Relaxed crystal structures

Hf4BN3 (Pm-3m), relaxed in r2SCAN:
{"group": "Pm-3m", "cell": {"a": 4.592}, "sites": [["Hf", "1a", 0, 0, 0], ["Hf", "3c", 0, 0.5, 0.5], ["B", "1b", 0.5, 0.5, 0.5], ["N", "3d", 0.5, 0, 0]]}

La4N3F (Cmmm), relaxed in r2SCAN:
{"group": "Cmmm", "cell": {"a": 7.51, "b": 10.492, "c": 3.714}, "sites": [["La", "4g", 0.2652, 0, 0], ["La", "4j", 0, 0.2552, 0.5], ["N", "2c", 0.5, 0, 0.5], ["N", "4e", 0.25, 0.25, 0], ["F", "2d", 0, 0, 0.5]]}

Zr4BN3 (Pm-3m), relaxed in r2SCAN:
{"group": "Pm-3m", "cell": {"a": 4.657}, "sites": [["Zr", "1a", 0, 0, 0], ["Zr", "3c", 0, 0.5, 0.5], ["B", "1b", 0.5, 0.5, 0.5], ["N", "3d", 0.5, 0, 0]]}
